Relaxed structures from a DFT study of the etch step CF4(g) → CF3 (on 1 Si and 1 Ti) + F (on 1 Ti) (CF4 breaking its C-F bond) on bare C54-TiSi2(001)

They can include metastable forms and reference structures, such as a clean host or a free molecule. Learned potentials proposed many of the starting structures, and made any amorphous part.

A slab (CF4Si64Ti32), relaxed in r2SCAN+rVV10 with the first 48 atoms held:
101
Lattice="12.5473 0 0 -1.763 12.492 0 0 0 25" pbc="T T F"
Si 4.962 0.254 6
Ti 2.242 0.781 6
Si 12.07 1.307 6
Si 9.447 1.816 6
Ti 6.727 2.342 6
Si 4.008 2.869 6
Si 1.384 3.377 6
Ti 11.212 3.904 6
Si 8.493 4.43 6
Si 5.869 4.939 6
Ti 3.15 5.465 6
Si 0.43 5.992 6
Si 10.354 6.5 6
Ti 7.634 7.027 6
Si 4.915 7.553 6
Si 2.292 8.062 6
Ti -0.428 8.588 6
Si 9.4 9.115 6
Si 6.776 9.623 6
Ti 4.057 10.15 6
Si 1.338 10.676 6
Si -1.286 11.184 6
Ti 8.542 11.711 6
Si 5.822 12.238 6
Ti 0 0 8.127
Si 9.828 0.527 8.127
Si 7.204 1.035 8.127
Ti 4.485 1.562 8.127
Si 1.765 2.088 8.127
Si 11.689 2.596 8.127
Ti 8.97 3.123 8.127
Si 6.25 3.65 8.127
Si 3.627 4.158 8.127
Ti 0.907 4.684 8.127
Si 10.735 5.211 8.127
Si 8.112 5.719 8.127
Ti 5.392 6.246 8.127
Si 2.673 6.773 8.127
Si 0.049 7.281 8.127
Ti 9.877 7.808 8.127
Si 7.158 8.334 8.127
Si 4.534 8.842 8.127
Ti 1.815 9.369 8.127
Si -0.905 9.896 8.127
Si 9.019 10.404 8.127
Ti 6.299 10.931 8.127
Si 3.58 11.457 8.127
Si 0.956 11.965 8.127
Ti 6.271 0.001 10.246
Ti 2.696 3.124 10.242
Ti 11.665 6.245 10.246
Ti 8.089 9.37 10.246
Si 3.537 0.579 10.291
Si 0.908 1.067 10.26
Ti 10.759 1.561 10.347
Si 8.06 2.052 10.257
Si 5.43 2.549 10.306
Si -0.042 3.702 10.287
Si 9.876 4.193 10.261
Ti 7.182 4.684 10.349
Si 4.487 5.167 10.27
Si 1.858 5.666 10.29
Si 8.93 6.826 10.29
Si 6.294 7.318 10.259
Ti 3.603 7.808 10.344
Si 0.907 8.298 10.261
Si 10.825 8.79 10.29
Si 5.351 9.95 10.288
Si 2.722 10.44 10.263
Ti 0.025 10.93 10.347
Si 9.877 11.421 10.261
Si 7.247 11.913 10.289
Si 11.291 0.035 12.391
Ti 8.609 0.733 12.389
Ti 0.352 2.383 12.385
Si 10.229 3.088 12.394
Si 7.718 3.154 12.38
Ti 5.012 3.856 12.433
Ti 9.339 5.515 12.385
Si 6.668 6.227 12.384
Si 4.144 6.299 12.386
Ti 1.455 6.981 12.389
Ti 5.755 8.639 12.387
Si 3.069 9.327 12.394
Si 0.557 9.405 12.391
Ti 10.419 10.1 12.387
Ti 2.184 11.761 12.389
Si -0.508 12.452 12.392
Si 5.864 1.169 12.47
Si 3.101 1.938 12.454
Si 2.244 4.303 12.455
Si -0.448 5.064 12.465
Si 11.252 7.422 12.468
Si 8.506 8.196 12.469
Si 7.662 10.552 12.465
Si 4.941 11.305 12.461
F 5.261 3.855 14.84
C 4.465 3.785 15.94
F 3.563 4.737 15.872
F 3.895 2.604 15.977
F 5.233 3.956 16.995
